Relaxed point defects in GaAl3Sb4 (P-43m)

Each is one defect in a periodic cell, named by the atoms that it adds and removes. Nearby atoms may have rearranged, and its site needn't be the most stable one. Unless it was free, the lattice is the bulk crystal's, which may come from another functional.

Co in place of one Al atom (Al17CoGa6Sb24, atomic moments summing to 1.8 μB), loosely relaxed in r2SCAN+rVV10:
48
Lattice="-6.1459 -6.1459 6.1459 -6.1459 6.1459 6.1459 -6.1459 0 -12.2918" pbc="T T T"
Sb -7.673 -1.496 -10.745
Al -9.191 0.081 -9.221
Sb -10.716 -1.508 -7.688
Sb -7.647 1.693 -7.712
Sb -10.783 4.634 -7.636
Al -9.182 -3.084 -6.182
Ga -6.138 0.075 -6.184
Ga -12.295 -6.073 -6.112
Ga -12.299 -0.078 -6.114
Al -9.258 3.076 -6.107
Sb -7.658 -1.513 -4.661
Sb -10.798 -4.458 -4.567
Sb -13.792 -1.681 -4.566
Sb -10.784 1.493 -4.598
Co -12.295 -3.07 -3.072
Al -15.342 -0.067 -3.072
Al -9.249 -0.072 -3.082
Al -3.071 -0.008 -3.07
Al -12.293 3.079 -3.073
Al -6.186 3.068 -3.077
Sb -10.804 -1.684 -1.569
Sb -13.805 1.494 -1.553
Sb -4.607 -1.55 -1.532
Sb -7.715 1.497 -1.547
Sb -10.764 4.648 -1.547
Al -9.191 -3.08 0.025
Ga -12.291 -0.074 -0.037
Ga -6.154 -0.008 -0.011
Al -9.231 3.076 -0.022
Sb -10.754 -4.6 1.548
Sb -7.663 -1.53 1.545
Sb -10.76 1.5 1.494
Sb -4.641 1.544 1.521
Sb -7.684 4.596 1.534
Sb -13.867 -1.504 1.55
Al -12.281 3.072 3.04
Al -6.11 -3.072 3.073
Al -9.224 -0.003 3.072
Al -15.391 0.08 3.074
Al -6.159 3.069 3.107
Sb -7.679 -4.594 4.602
Sb -10.782 -1.537 4.599
Sb -13.799 1.546 4.623
Sb -7.681 1.498 4.649
Al -9.248 -3.077 6.122
Ga -12.288 -0.008 6.152
Al -9.209 3.075 6.169
Sb -10.731 1.5 7.691

Co in place of one Al atom (Al17CoGa6Sb24, charge +2), relaxed in r2SCAN+rVV10:
48
Lattice="-6.1459 -6.1459 6.1459 -6.1459 6.1459 6.1459 -6.1459 0 -12.2918" pbc="T T T"
Sb -7.581 1.646 -7.778
Ga -6.083 0.029 -6.17
Al -9.241 -3.033 -6.143
Ga -12.252 -0.016 -6.134
Al -9.2 3.112 -6.149
Sb -7.671 -1.507 -4.649
Sb -10.749 1.535 -4.627
Sb -10.88 -4.478 -4.493
Sb -13.707 -1.65 -4.5
Co -12.304 -3.067 -3.059
Al -9.229 -0.016 -3.113
Al -3.074 -0.008 -3.075
Al -12.293 3.079 -3.073
Al -15.353 -0.018 -3.034
Al -6.164 3.068 -3.047
Sb -10.879 -1.65 -1.644
Sb -16.916 -1.501 -1.492
Sb -4.614 -1.542 -1.543
Sb -13.84 1.541 -1.517
Sb -7.707 1.501 -1.534
Sb -10.747 4.607 -1.535
Al -9.22 -3.111 -0.025
Ga -12.336 -0.015 -0.016
Ga -6.15 -0.015 -0.014
Ga -0.063 0.034 0.027
Al -9.206 3.061 0.01
Sb -10.76 -4.589 1.544
Sb -7.692 -1.539 1.501
Sb -1.546 -1.54 1.535
Sb -10.746 1.49 1.505
Sb -4.648 1.54 1.539
Sb -7.673 4.605 1.544
Sb -13.839 -1.505 1.555
Al -6.131 -3.081 3.04
Al -3.052 0.038 3.034
Al -12.281 3.068 3.028
Al -15.39 0.044 3.112
Al -9.219 -0.032 3.07
Al -6.159 3.072 3.118
Sb -7.678 -4.589 4.603
Sb -10.747 -1.543 4.636
Sb -4.608 -1.512 4.594
Sb -13.79 1.538 4.608
Sb -7.688 1.489 4.637
Al -9.23 3.057 6.134
Al -9.218 -3.108 6.168
Ga -12.288 -0.019 6.154
Sb -10.733 1.498 7.674

Co in place of one Al atom (Al17CoGa6Sb24, charge -2, atomic moments summing to 1.8 μB), loosely relaxed in r2SCAN+rVV10:
48
Lattice="-6.1459 -6.1459 6.1459 -6.1459 6.1459 6.1459 -6.1459 0 -12.2918" pbc="T T T"
Sb -7.672 -1.495 -10.75
Al -9.21 0.029 -9.165
Sb -10.764 -1.53 -7.662
Sb -7.663 1.617 -7.705
Al -9.209 -3.109 -6.158
Ga -6.211 0.033 -6.17
Al -9.229 3.039 -6.13
Sb -10.777 -4.53 -4.588
Sb -7.696 -1.527 -4.613
Sb -10.779 1.516 -4.604
Sb -13.717 -1.666 -4.477
Co -12.293 -3.221 -3.076
Al -6.162 -3.074 -3.082
Al -15.315 -0.041 -3.117
Al -3.076 0.022 -3.072
Al -12.294 3.072 -3.073
Al -9.271 -0.04 -3.03
Sb -10.867 -1.669 -1.673
Sb -7.695 -4.607 -1.526
Sb -16.888 -1.528 -1.531
Sb -4.623 -1.524 -1.535
Sb -13.805 1.513 -1.542
Sb -7.696 1.54 -1.541
Sb -10.769 4.65 -1.541
Ga -12.227 -0.072 -0.07
Al -9.264 -3.016 -0.041
Ga -18.378 0.032 0.02
Ga -6.158 0.019 0.004
Al -9.232 3.098 -0.008
Sb -10.76 -4.608 1.513
Sb -13.82 -1.527 1.519
Sb -7.691 -1.523 1.532
Sb -10.772 1.534 1.513
Sb -4.6 1.538 1.526
Sb -7.673 4.622 1.538
Al -15.377 0.029 3.021
Al -12.293 -3.068 3.063
Al -6.148 -3.067 3.082
Al -9.221 0.033 3.075
Al -6.133 3.072 3.084
Sb -7.681 -4.608 4.631
Sb -10.75 -1.528 4.616
Sb -7.669 1.537 4.636
Ga -12.288 0.015 6.137
Al -9.176 -3.017 6.189
Ga -6.211 -0.069 6.212
Al -9.211 3.097 6.158
Sb -10.748 1.536 7.686

Co in place of one Al atom (Al17CoGa6Sb24, charge -3, atomic moments summing to 1.5 μB), loosely relaxed in r2SCAN+rVV10:
48
Lattice="-6.1459 -6.1459 6.1459 -6.1459 6.1459 6.1459 -6.1459 0 -12.2918" pbc="T T T"
Sb -7.668 -1.506 -10.745
Al -9.181 0.023 -9.138
Sb -7.562 1.61 -7.756
Sb -10.734 -1.554 -7.642
Ga -6.227 -0.003 -6.168
Al -9.176 3.006 -6.175
Al -9.236 -3.136 -6.09
Sb -13.83 -1.543 -4.58
Sb -7.708 -1.531 -4.578
Sb -10.756 1.519 -4.603
Sb -4.62 1.51 -4.635
Sb -10.81 -4.553 -4.495
Co -12.375 -3.048 -3.171
Al -6.16 -3.073 -3.062
Al -3.068 0.027 -3.062
Al -12.293 3.058 -3.066
Al -9.276 -0.043 -3.005
Sb -10.853 -1.678 -1.643
Sb -7.702 -4.616 -1.53
Sb -16.867 -1.531 -1.526
Sb -4.616 -1.523 -1.529
Sb -13.802 1.504 -1.506
Sb -7.689 1.548 -1.522
Sb -10.763 4.629 -1.522
Al -9.254 -3.027 -0.02
Ga -12.207 -0.083 -0.049
Ga -18.347 0.026 0.05
Ga -6.142 0.031 0.021
Al -9.223 3.096 0.017
Sb -13.815 -1.548 1.507
Sb -7.694 -1.521 1.547
Sb -10.774 1.542 1.53
Sb -7.667 4.632 1.541
Sb -4.579 1.542 1.557
Al -15.37 -0.016 3.029
Al -12.29 -3.077 3.058
Al -6.155 -3.046 3.102
Al -9.216 0.051 3.08
Al -6.122 3.09 3.073
Sb -10.761 -1.525 4.595
Sb -7.663 1.583 4.608
Sb -7.665 -4.609 4.651
Ga -12.281 0.036 6.148
Al -9.208 -3.034 6.161
Ga -6.182 -0.019 6.166
Al -9.204 3.099 6.151
Sb -10.762 1.594 7.693
Al -9.203 0.021 9.194

Co in place of one Al atom (Al17CoGa6Sb24, charge -1, atomic moments summing to 2.5 μB), loosely relaxed in r2SCAN+rVV10:
48
Lattice="-6.1459 -6.1459 6.1459 -6.1459 6.1459 6.1459 -6.1459 0 -12.2918" pbc="T T T"
Al -9.199 0.016 -9.19
Sb -10.757 -1.529 -7.67
Sb -7.622 1.596 -7.742
Ga -6.179 0.018 -6.174
Al -9.2 3.043 -6.161
Ga -12.255 -6.125 -6.116
Al -9.242 -3.101 -6.127
Ga -12.318 -0.034 -6.115
Sb -7.69 -1.526 -4.621
Sb -10.762 1.526 -4.617
Sb -4.617 1.532 -4.627
Sb -10.822 -4.544 -4.542
Sb -13.769 -1.598 -4.542
Co -12.297 -3.071 -3.069
Al -6.159 -3.073 -3.084
Al -15.344 -0.019 -3.091
Al -9.245 -0.02 -3.056
Al -3.074 0.013 -3.073
Al -12.295 3.068 -3.071
Al -6.151 3.074 -3.082
Sb -10.819 -1.6 -1.601
Sb -7.69 -4.614 -1.535
Sb -16.893 -1.526 -1.522
Sb -4.614 -1.534 -1.539
Sb -13.829 1.526 -1.526
Sb -7.684 1.529 -1.535
Sb -10.76 4.622 -1.534
Al -9.243 -3.05 -0.022
Ga -12.27 -0.034 -0.035
Ga -6.148 0 0
Al -9.222 3.077 -0.002
Sb -13.83 -1.526 1.525
Sb -7.683 -1.535 1.531
Sb -1.531 -1.523 1.533
Sb -10.768 1.527 1.521
Sb -4.607 1.527 1.532
Sb -7.676 4.614 1.538
Al -15.388 0.018 3.044
Al -6.144 -3.074 3.08
Al -9.222 0.007 3.071
Al -6.134 3.074 3.083
Sb -7.675 -4.615 4.629
Sb -10.755 -1.537 4.614
Sb -7.672 1.526 4.621
Ga -12.296 0 6.136
Al -9.216 3.075 6.148
Al -9.198 -3.051 6.17
Sb -10.758 1.526 7.676

Co in place of one Al atom (Al17CoGa6Sb24, charge +1, atomic moments summing to 1.2 μB), loosely relaxed in r2SCAN+rVV10:
48
Lattice="-6.1459 -6.1459 6.1459 -6.1459 6.1459 6.1459 -6.1459 0 -12.2918" pbc="T T T"
Sb -7.681 -1.501 -10.745
Sb -10.74 -1.52 -7.686
Sb -7.667 1.691 -7.737
Al -9.191 -3.069 -6.177
Ga -6.12 0.069 -6.196
Ga -12.316 -6.081 -6.107
Ga -12.27 -0.07 -6.098
Al -9.25 3.09 -6.11
Sb -7.662 -1.502 -4.671
Sb -10.776 1.52 -4.604
Sb -10.785 -4.461 -4.543
Sb -13.766 -1.655 -4.492
Co -12.297 -3.121 -3.074
Al -9.228 -0.036 -3.109
Al -3.073 -0.005 -3.073
Al -12.294 3.088 -3.072
Al -6.163 3.065 -3.056
Al -15.36 -0.029 -3.041
Sb -10.835 -1.659 -1.644
Sb -10.755 4.645 -1.55
Sb -16.925 -1.501 -1.481
Sb -4.613 -1.548 -1.544
Sb -13.808 1.521 -1.541
Sb -7.713 1.505 -1.542
Al -9.21 -3.108 -0.022
Ga -12.312 -0.069 -0.045
Ga -6.155 -0.011 -0.017
Al -9.224 3.076 -0.008
Sb -10.758 -4.593 1.537
Sb -13.841 -1.518 1.549
Sb -7.693 -1.533 1.51
Sb -10.758 1.489 1.488
Sb -4.657 1.532 1.538
Sb -7.677 4.598 1.545
Al -12.284 3.073 3.022
Al -6.132 -3.072 3.053
Al -9.222 -0.012 3.073
Al -15.367 0.053 3.077
Al -3.067 0.054 3.065
Al -6.157 3.071 3.125
Sb -7.679 -4.589 4.61
Sb -10.75 -1.54 4.631
Sb -13.784 1.534 4.609
Sb -7.679 1.484 4.661
Al -9.231 -3.108 6.169
Ga -12.284 -0.014 6.158
Al -9.215 3.074 6.154
Sb -10.734 1.509 7.685
